Relaxed structures: amorphous SiO2/HfO2 with an oxide layer of 75% Mg and 25% In

Each slab has the added oxide between SiO2 below and HfO2 above. Learned potentials melted, quenched and relaxed it. DFT then relaxed only its middle, for up to 12 steps.

A slab (Hf24In2Mg6O105Si24), relaxed in r2SCAN:
161
Lattice="10.5 0 0 0 10.5 0 0 0 28" pbc="T T F"
O 3.771 7.743 5.15
O 9.585 5.311 5.253
O 9.933 0.17 5.428
O 9.465 2.635 5.376
O 1.26 6.575 5.427
O 5.697 9.625 5.431
O 1.648 9.165 5.528
O 7.476 1.032 5.791
Si 2.315 7.725 5.846
O 9.752 8.157 5.806
O 6.062 6.858 5.921
Si 5.131 8.196 5.937
Si 10.224 6.617 5.991
Si 9.016 1.282 6.144
O 4.958 1.707 6.127
Si 0.182 9.459 6.144
Si 9.757 3.975 6.182
Si 6.038 0.501 6.253
O 5.662 4.224 6.495
O 0.708 3.971 6.899
Si 4.71 3.021 7.065
O 3.136 3.356 7.093
Si 5.891 5.716 7.095
O 8.655 4.036 7.37
O 2.402 7.455 7.456
O 4.741 8.423 7.508
O 9.818 6.382 7.563
O 0.458 9.829 7.72
O 6.136 0.165 7.813
O 9.345 1.273 7.765
Si 1.774 3.389 7.964
O 4.539 5.926 7.987
O 7.151 5.95 8.084
Si 8.667 5.42 8.204
Si 3.788 7.325 8.263
O 1.317 1.88 8.395
Si 0.189 0.711 8.553
O 5.104 2.772 8.609
Si 5.79 1.271 9.01
O 1.988 4.322 9.233
O 7.176 1.607 9.828
O 3.579 7.577 9.816
O 8.824 5.335 9.862
O 4.798 0.468 10.015
O 10.297 0.459 10.057
Si 1.791 4.568 10.821
O 1.597 6.2 10.973
O 7.179 7.356 10.982
Si 7.759 5.925 11.105
Si 2.715 7.365 11.165
Si 7.46 1.387 11.403
O 0.619 3.706 11.421
Mg 9.293 3.913 11.421
O 6.927 4.617 11.43
O 10.073 8.662 11.527
Si 10.017 10.209 11.453
Si 4.66 0.439 11.635
O 3.216 4.291 11.62
O 8.284 0.004 11.661
O 2.286 8.691 11.876
O 3.22 1.046 12.027
O 5.916 1.51 12.059
O 8.261 2.488 12.239
Mg 7.069 8.832 12.16
O 3.8 6.751 12.343
O 5.131 9.569 12.342
O 8.952 5.809 12.415
O 0.471 0.584 12.47
Mg 6.028 3.463 12.65
Si 3.49 5.237 12.925
Si 1.944 0.968 13.07
Mg 10.039 7.771 13.179
Mg 3.618 8.627 13.304
O 4.844 4.689 13.632
O 8.219 8.529 13.682
O 2.25 5.336 13.921
O 1.949 2.263 13.991
Si 8.869 5.409 14.037
O 2.471 10.239 14.043
O 9.543 3.93 14.247
Mg 8.454 2.245 14.258
O 6.528 2.919 14.679
O 7.399 5.578 14.651
O 0.193 8.959 14.735
O 7.061 0.405 14.768
In 1.139 3.913 14.818
O 9.907 6.42 14.761
O 9.664 0.963 15.132
O 2.76 8.033 15.08
Si 1.712 9.29 15.16
Hf 8.636 9.681 15.153
Hf 5.853 4.63 15.435
Hf 6.431 1.418 16.307
O 4.138 5.193 16.333
O 1.81 10.272 16.499
O 1.163 5.254 16.578
O 8.627 8.208 16.622
O 4.701 2.729 16.703
O 1.361 2.607 16.79
O 8.128 2.698 16.754
Hf 10.068 6.76 16.791
Hf 3.043 6.769 16.887
O 4.685 7.82 16.926
O 4.855 0.212 16.978
O 1.209 7.828 17.031
In 9.94 1.554 17.066
Hf 3.101 1.35 17.205
O 7.679 0.146 17.291
O 6.466 4.904 17.462
O 9.493 5.296 17.978
Hf 8.051 3.914 18.339
Hf 1.273 4.079 18.29
Hf 4.662 4.109 18.266
Hf 4.695 9.156 18.314
O 10.107 10.435 18.316
Hf 8.35 9.167 18.401
Hf 1.281 9.31 18.418
O 2.938 5.299 18.521
O 2.936 0.082 18.703
O 2.974 2.775 18.748
O 9.998 2.868 18.808
O 2.991 8.008 18.817
O 6.353 2.818 18.903
O 9.998 7.947 18.866
O 6.513 8.389 18.873
O 1.215 3.981 20.487
O 4.72 3.98 20.481
O 8.219 3.981 20.484
O 1.22 9.232 20.497
O 4.721 9.233 20.497
O 8.223 9.235 20.498
O 1.219 1.454 20.684
O 4.719 1.453 20.683
O 8.219 1.454 20.691
O 1.221 6.706 20.685
O 4.721 6.706 20.68
O 8.22 6.709 20.685
Hf 2.969 2.57 20.967
Hf 6.469 2.569 20.969
Hf 9.968 2.572 20.973
Hf 2.971 7.823 20.978
Hf 6.47 7.824 20.977
Hf 9.971 7.824 20.979
Hf 1.219 5.235 22.071
Hf 4.719 5.233 22.065
Hf 8.218 5.233 22.069
Hf 1.219 10.488 22.08
Hf 4.719 10.487 22.08
Hf 8.219 10.486 22.084
O 2.97 3.942 22.436
O 6.468 3.939 22.438
O 9.966 3.941 22.444
O 2.969 1.137 22.501
O 6.466 1.135 22.505
O 9.97 1.137 22.505
O 2.971 6.382 22.498
O 6.467 6.38 22.498
O 9.969 6.382 22.499
O 2.969 9.194 22.451
O 6.471 9.191 22.453
O 9.972 9.194 22.454

A slab (Hf24In2Mg6O105Si24), relaxed in r2SCAN:
161
Lattice="10.5 0 0 0 10.5 0 0 0 28" pbc="T T F"
O 0.125 0.099 5.071
O 0.422 7.996 5.129
O 2.744 9.601 5.278
O 8.546 9.056 5.375
O 8.246 1.367 5.496
Si 1.164 9.407 5.537
O 8.871 6.288 5.639
O 7.656 3.997 5.68
Si 9.131 0.048 5.778
Si 9.46 7.758 5.859
O 4.395 0.877 6.228
O 6.388 6.367 6.215
O 4.925 8.612 6.293
Si 7.702 5.45 6.414
Si 7.792 2.586 6.485
Si 3.871 9.848 6.463
O 3.899 6.18 6.936
O 3.931 3.467 7.039
Si 5.206 7.167 6.976
O 6.352 2.299 7.139
O 1.158 9.436 7.149
Si 4.771 2.083 7.271
O 9.299 10.493 7.408
O 9.624 7.905 7.494
O 8.867 2.793 7.697
Si 3.706 4.853 7.871
O 7.91 5.144 8.02
Si 10.282 9.322 7.955
O 3.472 9.816 8.051
O 5.641 7.363 8.541
O 2.251 5.004 8.57
O 4.45 1.598 8.784
Si 8.786 3.986 8.807
O 4.936 4.897 8.963
O 10.264 4.462 9.133
Si 3.405 0.451 9.289
O 0.827 6.81 9.504
O 0.104 9.277 9.531
O 1.843 0.805 9.617
Si 1.074 5.234 9.622
Si 5.441 6.243 9.741
O 7.293 0.808 9.878
O 9.867 1.531 10.076
O 8.039 3.424 10.11
Si 0.992 8.148 10.321
Si 8.341 1.876 10.538
O 2.543 8.588 10.509
O 6.723 6.175 10.724
O 4.148 6.532 10.732
O 4.008 0.314 10.836
Si 0.747 1.127 10.796
O 5.328 8.747 10.925
O 1.365 4.84 11.153
Si 3.9 8.037 11.286
Hf 6.601 10.181 11.289
O 1.391 2.306 11.665
O 4.241 2.804 11.707
O 0.238 7.988 11.742
O 8.313 9.332 11.893
O 0.389 10.495 11.963
Si 4.189 1.321 12.142
O 8.167 1.798 12.123
Si 9.907 9.242 12.347
Si 1.274 3.757 12.366
Si 6.962 5.967 12.357
O 5.681 0.691 12.753
O 6.268 4.563 12.786
O 8.503 5.731 12.774
O 3.556 8.1 12.855
Mg 4.34 4.175 12.999
In 8.287 3.622 13.159
O 6.421 7.283 13.211
O 10.437 3.792 13.317
O 3.39 0.867 13.485
O 2.389 4.127 13.478
Mg 7.773 8.514 13.759
Mg 2.698 9.591 13.756
O 9.672 8.862 13.891
Mg 4.804 7.555 14.339
O 4.603 5.602 14.668
O 4.957 2.904 14.827
Hf 5.232 0.668 14.884
Mg 0.983 4.443 14.857
O 6.952 9.838 14.922
O 7.983 2.733 14.979
O 4.251 9.432 15.127
Mg 0.201 7.92 15.182
O 1.553 9.283 15.28
Si 5.019 4.333 15.546
O 1.22 6.269 15.536
O 6.362 4.452 16.533
O 3.958 0.888 16.647
O 9.144 7.945 16.635
O 6.426 1 16.68
O 6.423 7.8 16.715
Hf 7.769 2.628 16.836
O 3.919 4.486 16.802
O 9.018 4.491 16.835
Hf 7.556 9.666 16.83
Hf 2.656 9.79 16.794
O 8.978 0.79 16.88
O 1.451 3.895 16.989
Hf 2.464 5.994 17.046
O 3.445 7.762 16.989
In 7.684 6.163 17.07
O 1.519 1.168 17.207
Si 1.988 2.579 17.868
O 0.905 9.397 18.067
Hf 5.064 0.92 18.317
O 0.881 6.214 18.294
Hf 5.017 7.894 18.33
Hf 10.256 0.761 18.377
Hf 10.211 4.399 18.416
Hf 10.142 7.898 18.434
O 6.166 9.662 18.376
O 6.088 2.706 18.502
Hf 5.113 4.468 18.475
O 6.147 6.143 18.639
O 3.412 2.624 18.7
O 8.893 2.65 18.731
O 8.9 9.584 18.837
O 3.662 9.696 18.77
O 3.597 6.021 18.872
O 8.906 6.14 18.875
O 0.826 2.644 19.005
O 4.724 0.876 20.482
O 9.977 0.877 20.493
O 4.725 4.383 20.487
O 9.976 4.38 20.494
O 4.724 7.876 20.484
O 9.977 7.874 20.494
O 2.198 0.876 20.68
O 7.449 0.877 20.683
O 2.195 4.38 20.674
O 7.45 4.378 20.684
O 2.194 7.873 20.68
O 7.449 7.878 20.686
Hf 3.314 2.629 20.962
Hf 8.567 2.627 20.974
Hf 3.315 6.127 20.966
Hf 8.567 6.129 20.977
Hf 3.312 9.625 20.963
Hf 8.565 9.628 20.976
Hf 0.732 0.875 22.074
Hf 5.975 0.876 22.068
Hf 0.733 4.376 22.075
Hf 5.979 4.378 22.071
Hf 0.73 7.874 22.078
Hf 5.974 7.877 22.072
O 4.682 2.628 22.436
O 9.936 2.627 22.448
O 4.68 6.136 22.445
O 4.681 9.629 22.437
O 9.938 9.629 22.447
O 1.879 2.629 22.491
O 7.123 2.627 22.495
O 1.879 6.122 22.498
O 7.122 6.126 22.499
O 9.934 6.133 22.454
O 1.88 9.624 22.497
O 7.123 9.628 22.5

A slab (Hf24In2Mg6O105Si24), relaxed in r2SCAN:
161
Lattice="10.5 0 0 0 10.5 0 0 0 28" pbc="T T F"
O 7.008 1.477 5.11
O 7.602 4.289 5.143
O 7.91 9.407 5.195
O 3.692 1.853 5.31
O 3.615 4.779 5.411
O 8.846 6.849 5.368
O 2.352 7.379 5.486
O 5.194 10.15 5.514
O 0.074 8.82 5.718
O 2.514 9.981 5.812
Si 6.789 10.482 5.754
Si 7.038 2.917 5.88
Si 9.007 8.393 5.921
Si 7.943 5.652 6.015
Si 3.836 0.393 6.064
Si 3.943 3.288 6.065
Si 2.973 6.073 6.233
Si 1.629 8.667 6.206
O 6.534 6.389 6.328
O 5.534 3.272 6.42
O 8.116 2.613 7.046
O 1.665 5.462 6.984
O 4.109 6.675 7.239
O 2.869 3.189 7.294
O 8.678 5.124 7.379
O 6.96 10.434 7.375
O 8.649 8.45 7.519
O 0.127 3.354 7.598
O 3.984 0.674 7.67
Si 5.672 6.67 7.659
Si 1.584 4.051 7.762
O 1.655 8.47 7.833
Si 9.042 3.619 7.894
Si 7.398 9.168 8.295
O 6.181 8.06 8.355
O 5.913 5.393 8.627
Si 3.299 0.711 9.195
O 2.274 1.893 9.364
O 1.471 4.478 9.358
Si 1.524 8.662 9.435
O 9.28 3.763 9.544
O 7.92 9.703 9.694
O 2.607 9.814 9.704
O 10.471 8.881 9.874
Si 5.704 5.155 10.223
Si 0.099 4.328 10.302
O 4.473 0.924 10.362
Mg 2.853 3.371 10.389
O 1.999 7.364 10.396
O 6.759 3.997 10.62
O 4.167 4.744 10.617
Si 9.117 9.297 10.724
O 10.387 5.783 10.973
O 5.85 6.552 11.008
O 0.794 3.386 11.448
O 9.554 0.132 11.531
Si 1.013 6.792 11.612
Mg 3.961 6.473 11.723
O 8.47 8.251 11.745
Si 4.405 1.289 11.948
O 8.316 2.398 12.032
O 2.865 2.052 12.121
Si 6.929 3.275 12.069
O 5.578 2.355 12.236
O 2.074 5.784 12.473
Mg 6.697 7.49 12.461
O 0.596 7.89 12.625
Si 9.153 1.179 12.69
Si 1.393 2.534 12.693
O 4.471 0.121 13.017
O 0.178 1.637 13.236
O 7.008 4.349 13.234
O 4.648 7.378 13.288
Mg 9.494 8.313 13.497
O 8.256 0.532 13.848
O 1.882 3.531 13.908
Si 1.897 5.199 14.025
O 7.754 7.764 14.176
O 3.334 5.415 14.758
O 0.664 5.675 14.901
In 4.575 0.21 15.03
Mg 6.498 4.098 14.99
Hf 3.961 7.487 15.135
O 10.171 9.261 15.121
O 2.939 9.252 15.176
O 5.196 2.457 15.3
O 5.657 8.838 15.31
Mg 3.478 3.542 15.517
Si 6.851 7.728 15.485
O 6.157 6.221 15.563
In 8.444 10.246 15.701
Hf 1.236 9.101 16.34
O 2.214 7.236 16.503
O 1.928 3.743 16.804
O 7.69 8.144 16.82
O 1.631 0.612 16.864
O 6.99 3.964 16.921
O 4.285 0.744 17.021
O 9.526 1.007 16.962
Hf 0.698 5.712 17.004
O 7.008 0.535 17.093
O 9.872 4.051 17.102
O 4.47 4.058 17.187
O 4.619 7.311 17.169
O 10.303 7.502 17.207
Hf 5.734 2.193 17.412
Hf 0.567 2.271 17.417
Hf 5.704 5.652 17.549
O 1.895 9.131 18.351
Hf 8.43 4.101 18.534
Hf 8.778 7.507 18.5
Hf 3.043 0.392 18.56
Hf 8.394 0.764 18.627
O 1.988 5.728 18.589
O 7.342 5.939 18.595
Hf 3.185 7.559 18.569
Hf 3.045 3.959 18.664
O 1.911 2.226 18.91
O 7.196 2.406 18.88
O 9.773 5.749 19.05
O 9.234 9.39 19.029
O 4.464 2.277 19.061
O 9.736 2.327 19.08
O 4.459 5.727 19.149
O 4.286 9.291 19.133
O 8.488 0.54 20.738
O 3.239 0.557 20.738
O 8.489 4.04 20.733
O 3.239 4.051 20.732
O 8.489 7.543 20.736
O 3.238 7.559 20.735
O 5.768 0.548 20.931
O 0.518 0.55 20.934
O 0.518 4.048 20.934
O 5.768 4.048 20.928
O 0.516 7.553 20.935
O 5.768 7.551 20.93
Hf 4.653 2.298 21.217
Hf 9.904 2.297 21.219
Hf 4.656 5.8 21.213
Hf 9.906 5.797 21.219
Hf 4.651 9.3 21.22
Hf 9.902 9.3 21.222
Hf 7.237 0.543 22.322
Hf 1.988 0.553 22.325
Hf 7.241 4.043 22.318
Hf 1.993 4.05 22.32
Hf 7.239 7.543 22.321
Hf 1.99 7.553 22.322
O 0.843 2.302 22.75
O 3.286 2.306 22.694
O 6.092 2.296 22.745
O 8.533 2.291 22.691
O 0.848 5.802 22.745
O 3.289 5.803 22.686
O 6.095 5.796 22.742
O 8.538 5.787 22.691
O 3.284 9.304 22.695
O 6.091 9.296 22.748
O 8.533 9.288 22.696
O 0.841 9.305 22.751

A slab (Hf24In2Mg6O105Si24), relaxed in r2SCAN:
161
Lattice="10.5 0 0 0 10.5 0 0 0 28" pbc="T T F"
O 0.666 5.363 5.014
O 9.705 2.914 5.096
O 2.442 7.147 5.384
O 10.183 0.298 5.523
O 4.953 0.424 5.455
O 7.594 1.298 5.534
O 0.193 8.203 5.62
O 2.316 9.972 5.621
Si 10.303 4.247 5.83
Si 0.956 6.766 5.838
Si 9.18 1.547 5.873
O 4.221 5.457 5.862
O 5.508 2.968 5.99
Si 6.073 1.426 6.137
O 6.653 5.391 6.128
O 4.506 8.368 6.083
Si 0.749 9.684 6.086
Si 3.874 9.891 6.157
O 9.153 5.271 6.288
Si 3.725 6.947 6.32
Si 5.353 4.503 6.507
Si 7.882 5.614 7.133
O 0.578 3.699 7.151
O 0.909 6.389 7.437
O 9.308 1.839 7.471
O 6.154 0.969 7.702
O 0.769 9.697 7.72
O 3.804 10.355 7.722
O 7.91 7.113 7.784
O 3.369 6.848 7.916
O 5.13 4.514 8.128
Si 10.492 2.656 8.246
O 7.689 4.542 8.354
O 1.204 1.643 8.624
Si 2.011 6.292 8.622
Si 4.909 0.551 8.671
Si 0.887 0.106 9.052
Si 6.326 4.643 9.224
O 4.368 1.898 9.384
O 2.148 4.849 9.353
Si 7.695 7.143 9.422
O 9.855 3.349 9.536
O 1.812 7.362 9.832
O 9.981 0.124 9.934
O 6.509 6.097 9.884
O 6.988 8.504 9.87
O 5.176 10.133 9.946
O 2.011 10.18 10.121
O 9.105 6.854 10.168
O 6.159 3.55 10.373
O 4.342 7.791 10.743
Si 5.615 8.799 10.706
Si 4.854 2.614 10.752
Si 2.368 4.506 10.944
Si 9.937 3.528 11.136
Si 2.794 7.419 11.137
O 3.602 3.523 11.206
O 1.024 3.715 11.435
Si 9.684 0.446 11.49
O 8.975 4.719 11.629
O 9.264 2.064 11.719
O 2.744 5.892 11.729
Si 2.059 10.15 11.746
Si 9.274 6.376 11.755
O 5.506 1.766 11.947
O 2.275 8.593 12.139
O 8.541 10.029 12.136
O 6.12 9.04 12.234
O 0.596 0.271 12.321
O 3.076 0.673 12.371
O 8.069 7.271 12.444
O 0.136 6.562 12.505
Mg 7.256 2.36 12.728
Si 7.627 8.788 12.819
Hf 4.403 1.229 13.801
Mg 0.97 1.788 13.936
O 0.487 3.678 14.043
O 4.646 3.208 14.241
O 7.838 3.492 14.174
Mg 0.69 5.683 14.178
O 6.53 1.245 14.298
O 7.699 8.973 14.407
O 9.827 1.487 14.926
O 2.599 1.756 14.999
O 4.236 10.207 14.993
In 8.251 0.332 15.2
O 9.441 5.638 15.258
Hf 9.545 3.575 15.397
Mg 3.129 3.751 15.4
Hf 6.266 3.118 15.474
O 2.107 5.455 15.538
O 6.093 5.03 15.884
In 7.743 6.419 15.967
Mg 5.697 9.361 16.075
Hf 2.959 0.481 16.648
O 6.14 7.529 16.58
O 4.876 2.033 16.719
O 7.931 3.048 16.752
O 7.35 10.275 16.907
O 0.455 3.764 17.045
O 1.266 9.982 16.994
O 3.847 4.326 17.31
O 4.315 9.777 17.426
Hf 1.957 5.584 17.512
Hf 5.347 5.815 17.671
O 3.543 6.881 17.858
O 0.686 7.079 17.93
O 7.66 5.634 17.997
O 2.564 1.811 18.251
Hf 4.429 2.745 18.544
Hf 0.718 8.897 18.58
Hf 7.812 3.543 18.707
Hf 7.666 0.332 18.767
O 9.21 1.811 18.765
Hf 0.578 2.897 18.825
O 6.407 1.902 18.875
Hf 4.367 8.477 18.9
O 5.794 4.295 19.146
O 2.06 4.353 19.23
O 5.715 7.006 19.245
O 9.365 9.535 19.225
O 9.57 4.285 19.381
Mg 7.602 6.985 19.439
O 2.495 9.328 19.37
O 6.08 9.662 19.382
O 0.695 8.304 20.942
O 7.688 8.304 20.946
O 0.686 3.053 20.96
O 4.189 3.051 20.956
O 7.688 3.055 20.955
O 4.189 8.302 20.953
O 0.693 0.334 21.139
O 7.691 0.332 21.146
O 0.695 5.579 21.145
O 4.192 5.578 21.146
O 7.692 5.582 21.143
O 4.194 0.33 21.152
Hf 2.443 4.463 21.439
Hf 5.942 4.465 21.435
Hf 9.441 4.467 21.44
Hf 2.441 9.716 21.431
Hf 5.942 9.716 21.436
Hf 9.442 9.719 21.425
Hf 0.691 1.798 22.54
Hf 4.193 1.801 22.541
Hf 7.692 1.803 22.539
Hf 4.193 7.049 22.536
Hf 0.695 7.056 22.529
Hf 7.693 7.054 22.531
O 2.441 3.095 22.915
O 5.94 3.096 22.91
O 9.435 3.099 22.917
O 2.436 8.347 22.906
O 5.945 8.345 22.909
O 9.443 8.35 22.896
O 2.438 0.653 22.96
O 5.945 0.653 22.967
O 9.444 0.655 22.957
O 2.444 5.905 22.961
O 5.943 5.903 22.959
O 9.444 5.91 22.959

A slab (Hf24In2Mg6O105Si24), relaxed in r2SCAN:
161
Lattice="10.5 0 0 0 10.5 0 0 0 29" pbc="T T F"
O 9.567 7.525 5.427
O 6.724 8.22 5.406
O 1.742 6.793 5.883
O 4.538 7.1 5.927
Si 8.147 7.855 6.195
Si 5.357 8.448 6.344
Si 0.199 6.823 6.405
O 7.968 3.675 6.576
O 10.166 5.298 6.655
Si 3.17 6.574 6.655
O 4.016 9.436 6.686
O 6.979 1.038 6.868
O 5.403 3.307 6.856
O 3.407 5.007 6.907
O 7.877 6.436 7.04
O 8.493 9.266 6.977
Si 6.842 2.643 7.204
Si 8.683 5.002 7.261
O 6.141 8.973 7.701
Si 7.304 10.127 7.689
Si 4.506 4.257 7.822
O 0.11 7.643 7.807
O 3.148 7.397 8.06
Si 3.329 9.028 8.134
O 1.824 9.548 8.384
O 1.241 4.689 8.747
O 5.345 5.358 8.736
O 6.963 2.756 8.813
O 3.683 3.305 8.833
O 8.854 4.557 8.834
Si 0.592 8.653 8.971
O 7.638 0.006 9.215
O 9.391 1.949 9.461
O 4.172 9.455 9.45
O 10.077 9.801 9.454
Si 8.342 3.166 9.599
Si 2.298 3.876 9.552
Mg 0.077 5.82 9.697
Si 9.021 0.387 10.006
Si 5.701 5.792 10.246
O 0.717 7.63 10.217
O 1.69 2.562 10.293
O 7.277 6.025 10.47
O 4.99 7.183 10.532
O 2.7 4.896 10.829
Si 4.533 8.681 10.836
O 8.188 3.666 11.127
O 5.222 4.621 11.294
O 9.686 5.852 11.514
O 8.874 0.257 11.573
O 2.563 0.506 11.594
Si 8.172 5.259 11.607
Si 2.099 2.026 11.731
O 3.135 8.46 11.658
O 5.582 9.459 11.807
Si 3.762 4.445 11.951
Mg 0.058 7.536 12.078
O 3.318 2.923 12.38
Si 2.394 9.651 12.441
O 0.738 2.038 12.647
O 0.881 9.232 12.744
O 7.491 5.388 13.035
Mg 9.581 9.971 13.126
O 3.756 5.379 13.296
O 9.197 8.139 13.803
In 5.434 9.5 13.798
O 3.277 9.918 13.818
Si 0.089 2.025 14.094
O 1.487 4.63 14.221
O 9.731 3.447 14.314
O 9.457 0.941 14.438
Mg 7.947 4.433 14.513
Si 2.763 5.601 14.543
O 1.96 6.965 14.763
O 4.71 7.779 14.771
Si 0.11 4.652 15.033
O 9.488 5.831 15.041
O 1.367 1.854 15.121
Si 8.954 7.415 15.199
O 6.754 10.177 15.343
In 2.775 8.658 15.434
O 7.365 7.415 15.72
O 0.894 9.775 15.711
Mg 8.194 1.032 15.906
O 3.697 5.25 15.892
Hf 5.597 6.402 15.918
O 6.724 4.631 15.962
Si 1.732 0.628 16.099
O 3.234 0.123 16.417
O 0.378 4.084 16.474
O 9.604 7.989 16.575
Hf 6.832 9.23 17.168
O 8.119 2.445 17.304
O 5.169 7.999 17.333
O 1.006 0.877 17.558
O 8.631 10.385 17.584
Hf 0.043 9.376 17.663
O 5.433 5.615 17.848
O 1.986 8.642 17.848
O 5.566 0.049 17.942
Hf 7.046 4.091 17.99
Hf 3.584 4.579 17.956
O 1.862 5.798 17.954
O 8.857 5.178 18.083
O 5.009 3.091 18.174
Mg 3.755 9.63 18.167
Hf 0.317 4.377 18.372
O 2.193 3.26 18.577
O 7.27 7.986 18.855
Hf 8.667 1.429 19.173
O 10.404 8.024 19.193
Hf 5.474 1.481 19.342
Hf 5.391 7.025 19.34
Hf 1.898 7.218 19.345
Hf 1.562 1.543 19.396
O 10.3 2.737 19.387
Hf 8.79 6.737 19.38
O 3.476 0.655 19.65
O 7.139 2.781 19.571
O 3.745 8.154 19.608
O 10.492 0.209 19.755
O 3.697 5.561 19.751
O 7.013 5.594 19.843
O 7.122 0.295 19.899
O 0.129 5.662 19.912
O 1.806 1.502 21.475
O 5.318 1.503 21.472
O 8.811 1.508 21.473
O 1.815 6.751 21.468
O 5.31 6.753 21.47
O 8.81 6.756 21.467
O 1.812 4.222 21.663
O 5.311 4.224 21.66
O 8.811 4.229 21.668
O 1.809 9.474 21.665
O 5.31 9.475 21.669
O 8.81 9.479 21.664
Hf 0.06 0.094 21.956
Hf 3.56 0.088 21.955
Hf 7.06 0.094 21.957
Hf 0.062 5.34 21.95
Hf 3.561 5.34 21.951
Hf 7.06 5.342 21.95
Hf 1.81 2.755 23.058
Hf 5.312 2.756 23.055
Hf 8.811 2.756 23.059
Hf 1.809 8.002 23.053
Hf 5.309 8.003 23.056
Hf 8.809 8.006 23.052
O 0.058 1.46 23.433
O 3.563 1.459 23.425
O 7.065 1.461 23.433
O 0.063 6.71 23.422
O 3.561 6.707 23.425
O 7.059 6.71 23.424
O 0.062 3.903 23.482
O 3.561 3.901 23.481
O 7.058 3.904 23.479
O 3.557 9.15 23.484
O 0.058 9.151 23.48
O 7.06 9.152 23.482

A slab (Hf24In2Mg6O105Si24), relaxed in r2SCAN:
161
Lattice="10.5 0 0 0 10.5 0 0 0 28" pbc="T T F"
O 8.241 4.316 5.041
O 5.349 4.508 5.173
O 0.232 5.026 5.16
O 10.277 2.437 5.563
O 2.716 5.594 5.574
O 0.695 7.567 5.631
Si 9.689 3.949 5.747
O 0.072 10.287 5.809
Si 6.854 4.629 5.856
O 8.18 1.117 6.003
Si 1.188 6.043 5.978
O 2.595 9.152 5.99
Si 3.985 4.705 6.099
O 5.634 1.477 6.223
O 3.477 3.138 6.338
Si 0.996 9.025 6.297
Si 9.772 1.103 6.361
O 6.851 6.189 6.365
O 5.046 8.304 6.802
Si 7.044 1.832 6.918
Si 4.295 1.884 7.035
O 6.988 3.467 7.007
Si 3.743 9.258 7.139
O 4.532 5.652 7.35
Si 5.669 6.847 7.305
O 3.729 0.395 7.352
O 9.613 4.097 7.374
O 0.929 5.877 7.589
O 0.747 9.041 7.908
O 9.845 1.242 8.012
O 8.305 9.073 8.258
O 7.288 1.22 8.414
O 4.702 2.615 8.419
Si 10.188 5.199 8.412
O 3.22 8.6 8.532
O 8.946 6.193 8.697
O 6.398 7.083 8.73
Si 8.554 0.218 8.77
Si 7.995 7.583 8.98
Si 1.791 9.05 9.175
O 10.427 4.537 9.866
Si 4.808 2.915 9.984
O 2.038 10.41 10.039
O 4.699 4.508 10.123
O 1.183 7.974 10.185
O 0.988 2.199 10.339
O 8.584 10.435 10.357
O 3.626 2.019 10.648
O 6.207 2.47 10.632
O 8.372 7.823 10.58
O 8.828 2.536 10.694
Si 10.316 3.158 10.84
O 3.111 6.427 10.753
Si 2.218 1.3 10.868
Si 4.297 5.499 11.345
Si 1.895 7.22 11.44
Si 7.465 2.968 11.506
Si 8.667 9.247 11.508
In 9.284 5.801 11.564
O 7.583 4.557 11.748
O 0.763 6.252 12.052
O 5.382 6.268 12.171
O 10.083 9.309 12.169
O 10.452 3.762 12.291
O 3.524 4.421 12.368
O 2.074 1.047 12.485
O 2.403 8.218 12.601
O 7.488 9.355 12.637
Mg 1.237 9.753 12.88
O 7.241 2.26 12.957
O 8.484 6.651 13.181
Mg 1.249 4.794 13.278
Mg 6.732 5.647 13.391
Si 3.739 4.628 13.977
O 4.93 1.436 14.187
Si 6.519 1.742 14.308
O 2.854 5.946 14.284
Si 7.479 9.28 14.283
Hf 2.948 1.328 14.385
O 2.66 3.462 14.448
O 5.224 4.611 14.53
O 2.425 9.95 14.542
O 7.42 0.393 14.754
Hf 2.579 7.895 14.776
O 0.084 4.974 14.852
O 6.14 8.612 14.94
Hf 9.278 6.503 15.002
O 8.772 8.641 14.979
O 0.726 7.724 15.071
O 7.554 5.536 15.342
O 6.908 2.612 15.62
O 1.595 1.708 15.887
Mg 8.443 1.488 16.246
In 1.111 3.824 16.154
Mg 10.291 8.807 16.384
Hf 6.163 4.661 16.516
O 3.506 7.827 16.529
Hf 5.515 8.474 16.843
O 9.887 2.764 17.018
O 9.52 7.012 16.989
O 9.527 10.46 17.011
O 4.78 3.184 17.131
O 4.647 10.361 17.076
O 5.393 6.41 17.226
Mg 5.726 1.517 17.515
Hf 0.709 1.064 17.633
O 2.329 4.452 17.639
O 1.662 9.832 17.695
O 7.336 4.234 18.027
O 7.041 9.057 17.977
O 7.576 1.435 18.122
Hf 3.53 6.634 18.443
O 1.607 6.956 18.412
O 2.225 1.648 18.742
Hf 8.762 3.188 18.737
Hf 3.537 3.26 18.691
Hf 10.242 6.73 18.736
Hf 3.379 10.303 18.669
Hf 8.436 10.143 18.764
O 4.319 8.438 19.053
O 4.666 1.431 19.223
O 9.932 4.804 19.224
O 9.782 8.617 19.247
O 9.891 1.361 19.26
O 4.398 4.994 19.281
O 3.342 3.207 20.869
O 8.592 3.201 20.869
O 3.341 6.702 20.868
O 8.591 6.705 20.868
O 3.34 10.201 20.867
O 8.59 10.203 20.87
O 0.622 3.202 21.065
O 5.87 3.202 21.067
O 0.62 6.698 21.066
O 5.87 6.704 21.064
O 0.618 10.201 21.065
O 5.871 10.203 21.066
Hf 4.758 1.452 21.349
Hf 10.007 1.452 21.351
Hf 10.006 4.95 21.352
Hf 4.756 4.953 21.352
Hf 10.005 8.449 21.351
Hf 4.756 8.453 21.351
Hf 2.094 3.201 22.455
Hf 7.344 3.202 22.456
Hf 2.094 6.699 22.455
Hf 7.342 6.702 22.454
Hf 2.092 10.2 22.452
Hf 7.344 10.202 22.456
O 3.39 1.454 22.82
O 8.641 1.455 22.827
O 3.39 4.955 22.827
O 8.638 4.953 22.824
O 3.391 8.452 22.826
O 8.641 8.452 22.827
O 0.949 1.452 22.878
O 6.198 1.452 22.88
O 0.947 4.95 22.881
O 6.197 4.954 22.879
O 0.949 8.45 22.875
O 6.199 8.455 22.878
